Relaxed structures from a DFT study of O3 adsorbed on bare α-quartz SiO2(0001), closed by siloxane bridges

They can include metastable forms and reference structures, such as a clean host or a free molecule. Learned potentials proposed many of the starting structures, and made any amorphous part.

A slab (H14O80Si35), relaxed in r2SCAN+rVV10 with the first 56 atoms held:
129
Lattice="12.8783 0 0 -6.4392 11.153 0 0 0 25" pbc="T T F"
O 4.898 0.035 5
H 0.004 0.703 5.009
O 0.299 1.628 5
H 8.283 2.296 5.009
O 8.578 3.221 5
H 3.683 3.89 5.009
O 3.978 4.815 5
H -0.916 5.483 5.009
O -0.621 6.408 5
H 7.363 7.076 5.009
O 7.658 8.001 5
H 2.764 8.669 5.009
O 3.058 9.595 5
H -1.836 10.263 5.009
H 6.634 0.006 5.192
H 2.035 1.599 5.192
H 10.314 3.192 5.192
H 5.714 4.786 5.192
H 1.115 6.379 5.192
H -3.485 7.972 5.192
H 4.794 9.565 5.192
O 7.541 0.274 5.441
O 2.942 1.867 5.441
O -1.658 3.46 5.441
O 6.621 5.053 5.441
O 2.022 6.647 5.441
O -2.578 8.24 5.441
O 5.701 9.833 5.441
Si 4.106 0.968 6.098
Si -0.493 2.562 6.098
Si 7.786 4.155 6.098
Si 3.187 5.748 6.098
Si -1.413 7.341 6.098
Si 6.866 8.935 6.098
Si 2.267 10.528 6.098
O 9.677 0.513 6.697
O 5.077 2.107 6.697
O 0.478 3.7 6.697
O 8.757 5.293 6.697
O 4.157 6.887 6.697
O -0.442 8.48 6.697
O -5.042 10.073 6.697
O -0.869 1.538 7.291
O 7.41 3.131 7.291
O 2.81 4.724 7.291
O -1.789 6.317 7.291
O 6.49 7.911 7.291
O 1.891 9.504 7.291
O -2.709 11.097 7.291
Si 10.744 0.739 7.89
Si 6.144 2.333 7.89
Si 1.545 3.926 7.89
Si -3.054 5.519 7.89
Si 5.224 7.113 7.89
Si 0.625 8.706 7.89
Si -3.974 10.299 7.89
O 6.543 0.88 8.457
O 1.947 2.473 8.454
O 10.222 4.065 8.454
O 5.623 5.66 8.456
O 1.026 7.253 8.454
O -3.575 8.846 8.456
O 4.706 10.439 8.455
O 10.154 1.573 9.135
O 5.554 3.167 9.134
O 0.955 4.759 9.135
O -3.643 6.353 9.135
O 4.634 7.947 9.135
O 0.036 9.54 9.135
O -4.563 11.133 9.135
Si 1.863 1.482 9.716
Si 10.139 3.074 9.717
Si 5.54 4.668 9.718
Si 0.942 6.261 9.716
Si -3.657 7.854 9.718
Si 4.622 9.448 9.717
Si 0.022 11.041 9.719
O 7.703 0.245 10.689
O 0.551 1.588 10.664
O 3.106 1.838 10.687
O 8.827 3.18 10.667
O -1.496 3.434 10.685
O 4.227 4.772 10.667
O 6.782 5.024 10.689
O -0.372 6.368 10.663
O 2.187 6.615 10.685
O 7.908 7.959 10.667
O -2.415 8.211 10.689
O 3.309 9.556 10.666
O 5.866 9.803 10.688
O -1.291 11.146 10.668
Si 7.83 0.32 12.304
Si 0.505 1.433 12.289
Si 3.23 1.913 12.302
Si 8.786 3.029 12.292
Si -1.37 3.506 12.3
Si 4.184 4.622 12.291
Si 6.909 5.099 12.304
Si -0.413 6.215 12.288
Si 2.312 6.695 12.3
Si 7.865 7.807 12.292
Si -2.289 8.284 12.304
Si 3.267 9.402 12.291
Si 5.992 9.879 12.303
Si -1.334 10.993 12.293
O 8.861 1.478 12.707
O 4.258 3.071 12.71
O -0.327 4.66 12.694
O 7.94 6.255 12.707
O 3.345 7.849 12.703
O -1.258 9.441 12.709
O -5.853 11.036 12.704
O -0.847 2.084 12.841
O 3.758 0.497 12.853
O 6.376 0.598 12.934
O 1.775 2.196 12.93
O 7.438 3.683 12.853
O 10.056 3.79 12.93
O 2.835 5.276 12.853
O 5.454 5.379 12.933
O -1.762 6.865 12.851
O 0.856 6.981 12.921
O 6.519 8.463 12.853
O -3.742 8.564 12.934
O 1.921 10.057 12.854
O 4.538 10.16 12.932
O 0.04 3.34 15.361
O 1.02 4.129 15.413
O 0.786 5.363 15.377

A slab (H14O80Si35), relaxed in r2SCAN+rVV10 with the first 56 atoms held:
129
Lattice="12.8783 0 0 -6.4392 11.153 0 0 0 25" pbc="T T F"
O 4.898 0.035 5
H 0.004 0.703 5.009
O 0.299 1.628 5
H 8.283 2.296 5.009
O 8.578 3.221 5
H 3.683 3.89 5.009
O 3.978 4.815 5
H -0.916 5.483 5.009
O -0.621 6.408 5
H 7.363 7.076 5.009
O 7.658 8.001 5
H 2.764 8.669 5.009
O 3.058 9.595 5
H -1.836 10.263 5.009
H 6.634 0.006 5.192
H 2.035 1.599 5.192
H 10.314 3.192 5.192
H 5.714 4.786 5.192
H 1.115 6.379 5.192
H -3.485 7.972 5.192
H 4.794 9.565 5.192
O 7.541 0.274 5.441
O 2.942 1.867 5.441
O -1.658 3.46 5.441
O 6.621 5.053 5.441
O 2.022 6.647 5.441
O -2.578 8.24 5.441
O 5.701 9.833 5.441
Si 4.106 0.968 6.098
Si -0.493 2.562 6.098
Si 7.786 4.155 6.098
Si 3.187 5.748 6.098
Si -1.413 7.341 6.098
Si 6.866 8.935 6.098
Si 2.267 10.528 6.098
O 9.677 0.513 6.697
O 5.077 2.107 6.697
O 0.478 3.7 6.697
O 8.757 5.293 6.697
O 4.157 6.887 6.697
O -0.442 8.48 6.697
O -5.042 10.073 6.697
O -0.869 1.538 7.291
O 7.41 3.131 7.291
O 2.81 4.724 7.291
O -1.789 6.317 7.291
O 6.49 7.911 7.291
O 1.891 9.504 7.291
O -2.709 11.097 7.291
Si 10.744 0.739 7.89
Si 6.144 2.333 7.89
Si 1.545 3.926 7.89
Si -3.054 5.519 7.89
Si 5.224 7.113 7.89
Si 0.625 8.706 7.89
Si -3.974 10.299 7.89
O 6.543 0.88 8.457
O 1.945 2.473 8.456
O 10.224 4.066 8.457
O 5.624 5.66 8.456
O 1.024 7.254 8.458
O -3.573 8.846 8.455
O 4.703 10.439 8.456
O 10.154 1.574 9.134
O 5.554 3.168 9.134
O 0.955 4.761 9.134
O -3.644 6.354 9.134
O 4.634 7.948 9.134
O 0.034 9.541 9.134
O -4.564 11.133 9.134
Si 1.862 1.481 9.717
Si 10.141 3.074 9.719
Si 5.541 4.668 9.718
Si 0.942 6.261 9.719
Si -3.656 7.854 9.717
Si 4.62 9.448 9.719
Si 0.021 11.041 9.718
O 7.702 0.244 10.69
O 0.549 1.587 10.665
O 3.107 1.836 10.687
O 8.828 3.179 10.668
O -1.495 3.43 10.69
O 4.229 4.775 10.668
O 6.785 5.024 10.688
O -0.371 6.365 10.669
O 2.184 6.617 10.69
O 7.91 7.96 10.665
O -2.413 8.21 10.687
O 3.308 9.553 10.668
O 5.863 9.807 10.688
O -1.292 11.145 10.668
Si 7.829 0.319 12.305
Si 0.507 1.435 12.291
Si 3.231 1.915 12.302
Si 8.785 3.027 12.293
Si -1.369 3.503 12.305
Si 4.188 4.622 12.293
Si 6.912 5.099 12.303
Si -0.414 6.212 12.294
Si 2.311 6.693 12.305
Si 7.865 7.806 12.29
Si -2.288 8.285 12.302
Si 3.267 9.402 12.294
Si 5.99 9.879 12.303
Si -1.335 10.994 12.292
O 8.86 1.475 12.709
O 4.265 3.069 12.706
O -0.338 4.66 12.71
O 7.945 6.255 12.705
O 3.342 7.85 12.709
O -1.261 9.443 12.711
O -5.846 11.032 12.698
O 6.513 8.457 12.843
O 3.755 0.495 12.854
O 6.374 0.598 12.934
O -0.842 2.085 12.852
O 1.776 2.2 12.924
O 7.439 3.683 12.854
O 10.056 3.784 12.935
O 2.841 5.276 12.855
O 5.458 5.38 12.934
O -1.761 6.869 12.854
O 0.857 6.97 12.935
O -3.744 8.569 12.93
O 1.919 10.056 12.855
O 4.537 10.162 12.933
O 1.748 0.568 15.359
O -5.461 9.707 15.351
O -4.471 10.483 15.395

A slab (H14O80Si35), relaxed in r2SCAN+rVV10 with the first 56 atoms held:
129
Lattice="12.8783 0 0 -6.4392 11.153 0 0 0 25" pbc="T T F"
O 4.898 0.035 5
H 0.004 0.703 5.009
O 0.299 1.628 5
H 8.283 2.296 5.009
O 8.578 3.221 5
H 3.683 3.89 5.009
O 3.978 4.815 5
H -0.916 5.483 5.009
O -0.621 6.408 5
H 7.363 7.076 5.009
O 7.658 8.001 5
H 2.764 8.669 5.009
O 3.058 9.595 5
H -1.836 10.263 5.009
H 6.634 0.006 5.192
H 2.035 1.599 5.192
H 10.314 3.192 5.192
H 5.714 4.786 5.192
H 1.115 6.379 5.192
H -3.485 7.972 5.192
H 4.794 9.565 5.192
O 7.541 0.274 5.441
O 2.942 1.867 5.441
O -1.658 3.46 5.441
O 6.621 5.053 5.441
O 2.022 6.647 5.441
O -2.578 8.24 5.441
O 5.701 9.833 5.441
Si 4.106 0.968 6.098
Si -0.493 2.562 6.098
Si 7.786 4.155 6.098
Si 3.187 5.748 6.098
Si -1.413 7.341 6.098
Si 6.866 8.935 6.098
Si 2.267 10.528 6.098
O 9.677 0.513 6.697
O 5.077 2.107 6.697
O 0.478 3.7 6.697
O 8.757 5.293 6.697
O 4.157 6.887 6.697
O -0.442 8.48 6.697
O -5.042 10.073 6.697
O -0.869 1.538 7.291
O 7.41 3.131 7.291
O 2.81 4.724 7.291
O -1.789 6.317 7.291
O 6.49 7.911 7.291
O 1.891 9.504 7.291
O -2.709 11.097 7.291
Si 10.744 0.739 7.89
Si 6.144 2.333 7.89
Si 1.545 3.926 7.89
Si -3.054 5.519 7.89
Si 5.224 7.113 7.89
Si 0.625 8.706 7.89
Si -3.974 10.299 7.89
O 6.544 0.88 8.457
O 1.944 2.474 8.458
O 10.227 4.067 8.455
O 5.62 5.659 8.455
O 1.025 7.254 8.459
O -3.575 8.847 8.457
O 4.704 10.44 8.459
O 10.154 1.575 9.133
O 5.555 3.167 9.135
O 0.955 4.761 9.133
O -3.644 6.354 9.134
O 4.635 7.948 9.135
O 0.032 9.541 9.132
O -4.564 11.134 9.134
Si 1.861 1.481 9.719
Si 10.142 3.075 9.717
Si 5.54 4.668 9.718
Si 0.942 6.261 9.72
Si -3.657 7.854 9.719
Si 4.622 9.448 9.72
Si 0.02 11.04 9.717
O 7.702 0.238 10.689
O 0.549 1.586 10.669
O 3.105 1.836 10.69
O 8.828 3.184 10.663
O -1.494 3.429 10.69
O 4.228 4.769 10.669
O 6.784 5.031 10.685
O -0.37 6.366 10.669
O 2.186 6.615 10.69
O 7.91 7.96 10.669
O -2.413 8.21 10.689
O 3.31 9.552 10.67
O 5.865 9.802 10.691
O -1.293 11.147 10.666
Si 7.832 0.317 12.304
Si 0.505 1.434 12.295
Si 3.231 1.913 12.305
Si 8.786 3.027 12.288
Si -1.37 3.506 12.305
Si 4.186 4.62 12.294
Si 6.91 5.102 12.3
Si -0.413 6.213 12.294
Si 2.312 6.69 12.306
Si 7.868 7.806 12.295
Si -2.287 8.285 12.304
Si 3.267 9.399 12.296
Si 5.992 9.877 12.306
Si -1.334 10.994 12.29
O 8.866 1.474 12.697
O 4.265 3.067 12.709
O -0.339 4.662 12.709
O 7.945 6.253 12.708
O 3.343 7.847 12.71
O -1.256 9.443 12.707
O -5.857 11.036 12.71
O 7.43 3.676 12.838
O 3.762 0.498 12.858
O 6.376 0.602 12.931
O -0.841 2.09 12.856
O 1.777 2.192 12.935
O 10.053 3.787 12.932
O 2.839 5.273 12.855
O 5.456 5.383 12.93
O -1.759 6.87 12.856
O 0.858 6.971 12.936
O 6.521 8.461 12.856
O -3.74 8.565 12.935
O 1.92 10.055 12.857
O 4.538 10.156 12.937
O 6.302 2.48 15.335
O 7.528 2.196 15.361
O 5.977 3.692 15.388

A slab (H14O80Si35), relaxed in r2SCAN+rVV10 with the first 56 atoms held:
129
Lattice="12.8783 0 0 -6.4392 11.153 0 0 0 25" pbc="T T F"
O 4.898 0.035 5
H 0.004 0.703 5.009
O 0.299 1.628 5
H 8.283 2.296 5.009
O 8.578 3.221 5
H 3.683 3.89 5.009
O 3.978 4.815 5
H -0.916 5.483 5.009
O -0.621 6.408 5
H 7.363 7.076 5.009
O 7.658 8.001 5
H 2.764 8.669 5.009
O 3.058 9.595 5
H -1.836 10.263 5.009
H 6.634 0.006 5.192
H 2.035 1.599 5.192
H 10.314 3.192 5.192
H 5.714 4.786 5.192
H 1.115 6.379 5.192
H -3.485 7.972 5.192
H 4.794 9.565 5.192
O 7.541 0.274 5.441
O 2.942 1.867 5.441
O -1.658 3.46 5.441
O 6.621 5.053 5.441
O 2.022 6.647 5.441
O -2.578 8.24 5.441
O 5.701 9.833 5.441
Si 4.106 0.968 6.098
Si -0.493 2.562 6.098
Si 7.786 4.155 6.098
Si 3.187 5.748 6.098
Si -1.413 7.341 6.098
Si 6.866 8.935 6.098
Si 2.267 10.528 6.098
O 9.677 0.513 6.697
O 5.077 2.107 6.697
O 0.478 3.7 6.697
O 8.757 5.293 6.697
O 4.157 6.887 6.697
O -0.442 8.48 6.697
O -5.042 10.073 6.697
O -0.869 1.538 7.291
O 7.41 3.131 7.291
O 2.81 4.724 7.291
O -1.789 6.317 7.291
O 6.49 7.911 7.291
O 1.891 9.504 7.291
O -2.709 11.097 7.291
Si 10.744 0.739 7.89
Si 6.144 2.333 7.89
Si 1.545 3.926 7.89
Si -3.054 5.519 7.89
Si 5.224 7.113 7.89
Si 0.625 8.706 7.89
Si -3.974 10.299 7.89
O 6.544 0.881 8.457
O 1.945 2.473 8.456
O 10.225 4.066 8.455
O 5.624 5.661 8.457
O 1.026 7.254 8.456
O -3.578 8.845 8.454
O 4.705 10.44 8.457
O 10.152 1.573 9.133
O 5.554 3.168 9.134
O 0.955 4.761 9.134
O -3.643 6.353 9.135
O 4.633 7.947 9.133
O 0.034 9.541 9.134
O -4.563 11.133 9.135
Si 1.862 1.481 9.718
Si 10.14 3.074 9.717
Si 5.541 4.668 9.719
Si 0.942 6.262 9.718
Si -3.658 7.854 9.717
Si 4.621 9.447 9.719
Si 0.022 11.041 9.718
O 7.705 0.243 10.689
O 0.549 1.585 10.666
O 3.105 1.838 10.689
O 8.824 3.18 10.662
O -1.499 3.428 10.691
O 4.229 4.773 10.669
O 6.784 5.024 10.69
O -0.371 6.37 10.666
O 2.185 6.616 10.69
O 7.908 7.956 10.668
O -2.415 8.217 10.684
O 3.309 9.553 10.669
O 5.865 9.8 10.689
O -1.29 11.149 10.668
Si 7.831 0.319 12.304
Si 0.505 1.431 12.291
Si 3.229 1.913 12.305
Si 8.783 3.027 12.285
Si -1.367 3.504 12.307
Si 4.184 4.621 12.294
Si 6.91 5.1 12.305
Si -0.415 6.212 12.291
Si 2.309 6.692 12.305
Si 7.867 7.806 12.294
Si -2.288 8.287 12.3
Si 3.267 9.4 12.294
Si 5.992 9.876 12.304
Si -1.333 10.995 12.293
O 8.861 1.477 12.706
O 4.26 3.069 12.71
O -0.331 4.659 12.696
O 7.942 6.254 12.712
O 3.34 7.848 12.709
O -1.256 9.443 12.706
O -5.855 11.033 12.706
O -0.846 2.081 12.848
O -1.764 6.868 12.844
O 3.759 0.497 12.855
O 6.377 0.6 12.934
O 1.774 2.191 12.933
O 7.439 3.683 12.855
O 10.052 3.789 12.929
O 2.839 5.276 12.856
O 5.456 5.377 12.936
O 0.854 6.972 12.934
O 6.52 8.46 12.855
O -3.741 8.566 12.932
O 1.921 10.057 12.856
O 4.538 10.156 12.935
O -2.147 5.412 15.393
O -1.667 3.317 15.549
O -2.393 4.286 15.893
